Relaxed structures from a DFT study of XeF2 adsorbed on amorphous HfO2 with 6.7 OH per nm²

They can include metastable forms and reference structures, such as a clean host or a free molecule. Learned potentials proposed many of the starting structures, and made any amorphous part.

A slab (F2H14Hf28O63Xe), relaxed in r2SCAN+rVV10 with the first 49 atoms held:
108
Lattice="11.0452 0 0 -0.3012 10.8186 0 0 0 34" pbc="T T F"
H 3.936 6.808 5
O 4.146 7.473 5.655
H 0.503 1.544 6.021
H 2.618 3.776 6.006
O 1.034 0.885 6.479
O 1.971 3.436 6.627
H 6.892 8.544 6.691
O 1.544 9.102 6.869
O 9.528 8.735 7.066
Hf 3.057 7.979 7.209
H 4.377 10.627 7.22
O 2.018 6.307 7.3
O 4.565 9.685 7.311
O 6.901 8.257 7.61
Hf -0.088 9.996 7.559
O 10.165 4.413 7.75
Hf 2.333 1.742 7.914
O 4.261 1.958 7.916
Hf 1.026 4.792 7.981
H 6.879 6.044 7.958
O 9.872 0.572 8.287
O 6.962 5.309 8.578
O 7.571 2.533 8.751
Hf 8.725 8.243 8.782
O 1.72 0.124 8.932
Hf 5.617 9.168 9.042
O 1.548 3.061 9.13
Hf 8.717 4.309 9.109
O 3.958 7.954 9.117
Hf 5.618 2.347 9.356
O 9.403 6.454 9.389
O 10.53 9.066 9.431
O 5.564 0.263 9.567
Hf 8.797 1.012 9.78
O 7.66 9.826 9.836
O 0.983 5.385 9.872
O 5.046 4.194 9.951
O 6.887 7.56 9.973
O 9.74 2.813 10.215
Hf 6.206 5.764 10.69
O 1.466 8.172 10.661
Hf 0.733 10.249 10.7
Hf -0.152 6.857 10.828
Hf 0.517 3.438 10.92
O 7.726 4.499 10.956
O 4.279 2.079 11.061
O 6.846 1.814 11.203
Hf 3.387 7.977 11.179
O 5.192 9.052 11.168
O 9.957 0.165 11.264
O 0.982 1.48 11.338
O 4.177 6.117 11.334
O 2.794 10.179 11.55
Hf 5.16 0.301 11.634
O 10.286 5.038 11.578
Hf 7.385 8.69 11.75
Hf 4.027 3.994 11.772
O 9.409 8.097 11.786
O 2.084 3.89 12.156
O 6.767 6.874 12.486
O 6.691 10.457 12.486
Hf 7.481 3.136 12.609
O 5.779 4.264 12.596
O 0.449 9.91 12.73
O 0.38 6.872 12.916
Hf 10.785 1.068 12.987
O -0.076 3.164 13.216
O 3.001 8.114 13.245
O 8.859 1.733 13.261
O 4.431 0.147 13.528
Hf 10.208 5.157 13.554
Hf 10.149 8.609 13.744
O 8.287 4.686 13.822
O 7.955 8.777 13.835
Hf 2.248 10.09 13.759
H 5.768 4.907 13.886
O 3.173 5.217 14.022
Hf 7.906 0.138 14.137
O 1.564 1.236 14.068
O 6.558 1.88 14.075
O 3.903 2.872 14.231
Hf 1.854 3.334 14.156
Hf 7.386 6.725 14.431
Hf 1.909 6.811 14.376
O 9.628 10.532 14.398
O 9.454 6.854 14.626
O 0.714 5.047 14.827
O 5.835 5.347 14.81
O 0.976 8.626 14.868
Hf 4.922 1.349 15.065
O 3.101 10.71 15.704
O 6.223 10.71 15.684
Hf 4.169 4.701 15.794
O 6.386 7.865 15.77
H 6.107 9.752 15.89
O 2.376 3.548 16.224
O 2.895 6.445 16.193
H 5.829 7.371 16.389
H 2.483 10.801 16.436
O 5.062 2.838 16.575
F 7.866 5.738 16.626
H 1.723 4.041 16.739
H 3.108 6.919 17.001
Xe 9.733 5.261 17.302
H 5.364 2.855 17.484
O 4.927 5.574 17.453
H 5.824 5.373 17.73
F 0.471 4.745 18.029

A slab (F2H14Hf28O63Xe), relaxed in r2SCAN+rVV10 with the first 49 atoms held:
108
Lattice="11.0452 0 0 -0.3012 10.8186 0 0 0 34" pbc="T T F"
H 3.936 6.808 5
O 4.146 7.473 5.655
H 0.503 1.544 6.021
H 2.618 3.776 6.006
O 1.034 0.885 6.479
O 1.971 3.436 6.627
H 6.892 8.544 6.691
O 1.544 9.102 6.869
O 9.528 8.735 7.066
Hf 3.057 7.979 7.209
H 4.377 10.627 7.22
O 2.018 6.307 7.3
O 4.565 9.685 7.311
O 6.901 8.257 7.61
Hf -0.088 9.996 7.559
O 10.165 4.413 7.75
Hf 2.333 1.742 7.914
O 4.261 1.958 7.916
Hf 1.026 4.792 7.981
H 6.879 6.044 7.958
O 9.872 0.572 8.287
O 6.962 5.309 8.578
O 7.571 2.533 8.751
Hf 8.725 8.243 8.782
O 1.72 0.124 8.932
Hf 5.617 9.168 9.042
O 1.548 3.061 9.13
Hf 8.717 4.309 9.109
O 3.958 7.954 9.117
Hf 5.618 2.347 9.356
O 9.403 6.454 9.389
O 10.53 9.066 9.431
O 5.564 0.263 9.567
Hf 8.797 1.012 9.78
O 7.66 9.826 9.836
O 0.983 5.385 9.872
O 5.046 4.194 9.951
O 6.887 7.56 9.973
O 9.74 2.813 10.215
Hf 6.206 5.764 10.69
O 1.466 8.172 10.661
Hf 0.733 10.249 10.7
Hf -0.152 6.857 10.828
Hf 0.517 3.438 10.92
O 7.726 4.499 10.956
O 4.279 2.079 11.061
O 6.846 1.814 11.203
Hf 3.387 7.977 11.179
O 5.192 9.052 11.168
O 9.957 0.165 11.264
O 0.982 1.48 11.338
O 4.177 6.117 11.334
O 2.794 10.179 11.55
Hf 5.16 0.301 11.634
O 10.286 5.038 11.578
Hf 7.385 8.69 11.75
Hf 4.027 3.993 11.772
O 9.409 8.097 11.786
O 2.084 3.891 12.155
O 6.767 6.874 12.486
O 6.691 10.457 12.486
Hf 7.481 3.136 12.609
O 5.779 4.264 12.595
O 0.449 9.91 12.73
O 0.38 6.872 12.916
Hf 10.785 1.068 12.987
O -0.076 3.164 13.216
O 3.001 8.114 13.246
O 8.859 1.733 13.261
O 4.431 0.147 13.528
Hf 10.208 5.157 13.555
Hf 10.149 8.609 13.744
O 8.287 4.686 13.822
O 7.955 8.777 13.835
Hf 2.248 10.09 13.759
H 5.768 4.907 13.885
O 3.173 5.218 14.022
Hf 7.906 0.139 14.137
O 1.564 1.236 14.068
O 6.558 1.88 14.074
O 3.903 2.872 14.229
Hf 1.854 3.333 14.155
Hf 7.386 6.725 14.431
Hf 1.908 6.811 14.376
O 9.628 10.532 14.399
O 9.454 6.854 14.626
O 0.714 5.046 14.827
O 5.834 5.347 14.809
O 0.976 8.626 14.868
Hf 4.922 1.349 15.065
O 3.101 10.711 15.704
O 6.223 10.711 15.684
Hf 4.168 4.702 15.794
O 6.385 7.865 15.769
H 6.107 9.754 15.89
O 2.378 3.546 16.222
O 2.893 6.445 16.194
H 5.827 7.372 16.389
H 2.483 10.802 16.435
O 5.063 2.839 16.574
F 7.861 5.736 16.624
H 1.723 4.035 16.74
H 3.108 6.919 17
Xe 9.723 5.238 17.299
H 5.363 2.855 17.484
O 4.926 5.575 17.453
H 5.823 5.375 17.73
F 0.455 4.703 18.026

A slab (F2H14Hf28O63Xe), relaxed in r2SCAN+rVV10 with the first 49 atoms held:
108
Lattice="11.0452 0 0 -0.3012 10.8186 0 0 0 34" pbc="T T F"
H 3.936 6.808 5
O 4.146 7.473 5.655
H 0.503 1.544 6.021
H 2.618 3.776 6.006
O 1.034 0.885 6.479
O 1.971 3.436 6.627
H 6.892 8.544 6.691
O 1.544 9.102 6.869
O 9.528 8.735 7.066
Hf 3.057 7.979 7.209
H 4.377 10.627 7.22
O 2.018 6.307 7.3
O 4.565 9.685 7.311
O 6.901 8.257 7.61
Hf -0.088 9.996 7.559
O 10.165 4.413 7.75
Hf 2.333 1.742 7.914
O 4.261 1.958 7.916
Hf 1.026 4.792 7.981
H 6.879 6.044 7.958
O 9.872 0.572 8.287
O 6.962 5.309 8.578
O 7.571 2.533 8.751
Hf 8.725 8.243 8.782
O 1.72 0.124 8.932
Hf 5.617 9.168 9.042
O 1.548 3.061 9.13
Hf 8.717 4.309 9.109
O 3.958 7.954 9.117
Hf 5.618 2.347 9.356
O 9.403 6.454 9.389
O 10.53 9.066 9.431
O 5.564 0.263 9.567
Hf 8.797 1.012 9.78
O 7.66 9.826 9.836
O 0.983 5.385 9.872
O 5.046 4.194 9.951
O 6.887 7.56 9.973
O 9.74 2.813 10.215
Hf 6.206 5.764 10.69
O 1.466 8.172 10.661
Hf 0.733 10.249 10.7
Hf -0.152 6.857 10.828
Hf 0.517 3.438 10.92
O 7.726 4.499 10.956
O 4.279 2.079 11.061
O 6.846 1.814 11.203
Hf 3.387 7.977 11.179
O 5.192 9.052 11.168
O 9.968 0.175 11.259
O 4.184 6.127 11.349
O 0.998 1.492 11.35
Hf 5.161 0.299 11.63
O 10.279 5.044 11.582
O 2.787 10.188 11.555
Hf 4.038 3.956 11.813
O 9.413 8.107 11.79
Hf 7.385 8.691 11.751
O 2.071 3.998 12.148
O 6.782 6.883 12.494
O 6.697 10.464 12.484
Hf 7.49 3.153 12.592
O 5.807 4.311 12.595
O 0.446 9.919 12.733
O 0.378 6.877 12.921
Hf 10.778 1.071 12.989
O -0.068 3.167 13.195
O 2.992 8.124 13.249
O 8.855 1.742 13.273
O 4.461 0.093 13.532
Hf 10.222 5.158 13.559
Hf 10.143 8.623 13.747
O 8.305 4.684 13.839
O 7.956 8.785 13.839
Hf 2.248 10.096 13.758
O 3.868 2.814 13.881
H 5.779 4.922 13.896
Hf 7.889 0.152 14.142
O 1.54 1.245 14.085
O 6.543 1.913 14.052
Hf 1.87 3.335 14.105
O 3.207 5.268 14.094
Hf 7.412 6.739 14.439
Hf 1.89 6.833 14.373
O 9.616 10.543 14.401
O 9.475 6.858 14.638
O 0.741 5.021 14.826
O 5.853 5.372 14.822
O 0.977 8.649 14.869
Hf 4.855 1.441 14.973
O 3.078 10.809 15.697
O 6.185 10.81 15.68
O 6.471 7.849 15.825
Hf 4.181 4.886 15.856
H 6.046 9.879 15.947
O 2.584 3.456 16.148
O 2.823 6.543 16.233
H 2.731 0.149 16.389
O 5.213 3.041 16.402
H 6.16 3.216 16.451
H 5.942 7.364 16.48
F 7.897 5.624 16.646
H 1.903 3.748 16.773
H 2.998 7.066 17.018
Xe 9.744 5.002 17.239
O 4.911 5.836 17.478
F 0.466 4.32 17.888
H 5.681 5.482 17.929

A slab (F2H14Hf28O63Xe), relaxed in r2SCAN+rVV10 with the first 49 atoms held:
108
Lattice="11.0452 0 0 -0.3012 10.8186 0 0 0 34" pbc="T T F"
H 3.936 6.808 5
O 4.146 7.473 5.655
H 0.503 1.544 6.021
H 2.618 3.776 6.006
O 1.034 0.885 6.479
O 1.971 3.436 6.627
H 6.892 8.544 6.691
O 1.544 9.102 6.869
O 9.528 8.735 7.066
Hf 3.057 7.979 7.209
H 4.377 10.627 7.22
O 2.018 6.307 7.3
O 4.565 9.685 7.311
O 6.901 8.257 7.61
Hf -0.088 9.996 7.559
O 10.165 4.413 7.75
Hf 2.333 1.742 7.914
O 4.261 1.958 7.916
Hf 1.026 4.792 7.981
H 6.879 6.044 7.958
O 9.872 0.572 8.287
O 6.962 5.309 8.578
O 7.571 2.533 8.751
Hf 8.725 8.243 8.782
O 1.72 0.124 8.932
Hf 5.617 9.168 9.042
O 1.548 3.061 9.13
Hf 8.717 4.309 9.109
O 3.958 7.954 9.117
Hf 5.618 2.347 9.356
O 9.403 6.454 9.389
O 10.53 9.066 9.431
O 5.564 0.263 9.567
Hf 8.797 1.012 9.78
O 7.66 9.826 9.836
O 0.983 5.385 9.872
O 5.046 4.194 9.951
O 6.887 7.56 9.973
O 9.74 2.813 10.215
Hf 6.206 5.764 10.69
O 1.466 8.172 10.661
Hf 0.733 10.249 10.7
Hf -0.152 6.857 10.828
Hf 0.517 3.438 10.92
O 7.726 4.499 10.956
O 4.279 2.079 11.061
O 6.846 1.814 11.203
Hf 3.387 7.977 11.179
O 5.192 9.052 11.168
O 10.266 0.458 11.175
O 4.151 6.109 11.307
O 0.405 1.313 11.416
O 10.306 5.027 11.54
O 2.692 10.187 11.514
Hf 5.291 0.352 11.68
Hf 3.999 4.024 11.784
O 9.397 8.165 11.767
Hf 7.335 8.666 11.816
O 2.127 3.424 12.079
O 6.706 6.846 12.49
O 6.78 10.451 12.515
O 5.766 4.182 12.593
Hf 7.482 3.059 12.677
O 0.352 9.944 12.75
O 0.373 6.837 12.873
O -0.057 3.197 13.09
O 8.882 1.627 13.241
O 3.037 8.058 13.198
O 4.41 0.083 13.467
Hf 10.831 1.103 13.574
Hf 10.23 5.106 13.557
Hf 2.254 10.027 13.684
O 1.811 1.177 13.802
O 8.284 4.65 13.778
O 3.142 5.055 13.828
Hf 10.154 8.533 13.773
H 5.784 4.841 13.853
O 7.933 8.692 13.883
O 6.464 1.778 13.983
Hf 1.843 3.268 14.243
Hf 1.956 6.731 14.338
Hf 7.925 0.115 14.387
O 3.871 2.801 14.43
Hf 7.423 6.648 14.407
O 9.469 6.774 14.609
O 9.644 10.392 14.56
O 0.752 5.054 14.801
O 5.86 5.28 14.78
O 1 8.53 14.807
Hf 4.907 1.199 15.094
F 0.154 2.185 15.309
O 5.951 10.407 15.551
O 3.021 10.62 15.649
Hf 4.254 4.538 15.775
H 5.878 9.465 15.792
F 8.278 1.225 15.968
O 3.123 6.423 16.012
O 6.62 7.546 15.992
O 2.401 3.607 16.286
H 2.404 10.649 16.385
O 5.223 2.717 16.561
H 6.096 7.009 16.606
H 1.712 4.075 16.769
H 3.325 6.855 16.846
H 6.031 2.766 17.082
Xe 8.761 4.289 17.341
O 4.919 5.369 17.478
H 5.427 4.941 18.168

A slab (F2H14Hf28O63Xe), relaxed in r2SCAN+rVV10 with the first 49 atoms held:
108
Lattice="11.0452 0 0 -0.3012 10.8186 0 0 0 34" pbc="T T F"
H 3.936 6.808 5
O 4.146 7.473 5.655
H 0.503 1.544 6.021
H 2.618 3.776 6.006
O 1.034 0.885 6.479
O 1.971 3.436 6.627
H 6.892 8.544 6.691
O 1.544 9.102 6.869
O 9.528 8.735 7.066
Hf 3.057 7.979 7.209
H 4.377 10.627 7.22
O 2.018 6.307 7.3
O 4.565 9.685 7.311
O 6.901 8.257 7.61
Hf -0.088 9.996 7.559
O 10.165 4.413 7.75
Hf 2.333 1.742 7.914
O 4.261 1.958 7.916
Hf 1.026 4.792 7.981
H 6.879 6.044 7.958
O 9.872 0.572 8.287
O 6.962 5.309 8.578
O 7.571 2.533 8.751
Hf 8.725 8.243 8.782
O 1.72 0.124 8.932
Hf 5.617 9.168 9.042
O 1.548 3.061 9.13
Hf 8.717 4.309 9.109
O 3.958 7.954 9.117
Hf 5.618 2.347 9.356
O 9.403 6.454 9.389
O 10.53 9.066 9.431
O 5.564 0.263 9.567
Hf 8.797 1.012 9.78
O 7.66 9.826 9.836
O 0.983 5.385 9.872
O 5.046 4.194 9.951
O 6.887 7.56 9.973
O 9.74 2.813 10.215
Hf 6.206 5.764 10.69
O 1.466 8.172 10.661
Hf 0.733 10.249 10.7
Hf -0.152 6.857 10.828
Hf 0.517 3.438 10.92
O 7.726 4.499 10.956
O 4.279 2.079 11.061
O 6.846 1.814 11.203
Hf 3.387 7.977 11.179
O 5.192 9.052 11.168
O 10.166 0.354 11.183
O 4.179 6.116 11.333
O 10.276 5.039 11.537
O 2.765 10.104 11.503
O 1.328 1.455 11.585
Hf 5.294 0.327 11.667
Hf 4.026 3.968 11.802
O 9.404 8.146 11.794
Hf 7.353 8.7 11.8
O 2.056 4.009 12.112
O 6.733 6.88 12.49
O 6.756 10.465 12.537
Hf 7.46 3.126 12.622
O 5.787 4.294 12.592
O 0.418 9.935 12.74
O 1.893 1.387 12.933
O 0.363 6.849 12.897
O -0.087 3.156 13.021
Hf 10.71 1.06 13.114
O 8.825 1.7 13.237
O 3.026 8.042 13.243
O 4.436 0.014 13.474
Hf 10.19 5.126 13.532
Hf 2.292 9.931 13.6
O 8.273 4.671 13.801
Hf 10.123 8.563 13.759
H 5.79 4.873 13.901
O 7.93 8.724 13.905
O 6.428 1.855 13.952
O 3.822 2.835 14.003
Hf 1.827 3.364 14.121
O 3.185 5.217 14.064
Hf 7.891 0.197 14.388
Hf 7.413 6.697 14.409
Hf 1.873 6.758 14.397
O 9.621 10.482 14.358
O 9.464 6.792 14.61
O 0.711 5.007 14.783
O 5.873 5.304 14.833
O 0.986 8.583 14.814
Hf 4.804 1.355 14.96
F 0.643 1.836 15.016
O 2.945 0.252 15.394
O 5.859 10.587 15.573
Hf 4.205 4.75 15.835
H 5.761 9.65 15.809
H 2.214 0.48 15.979
F 8.31 1.286 15.965
O 6.603 7.606 15.985
O 2.527 3.474 16.173
O 2.907 6.491 16.19
O 5.174 2.877 16.43
H 6.062 7.101 16.611
H 6.103 2.915 16.692
H 1.834 3.72 16.794
H 3.022 6.944 17.029
O 4.888 5.609 17.515
Xe 9.553 9.128 17.658
H 5.491 5.162 18.113
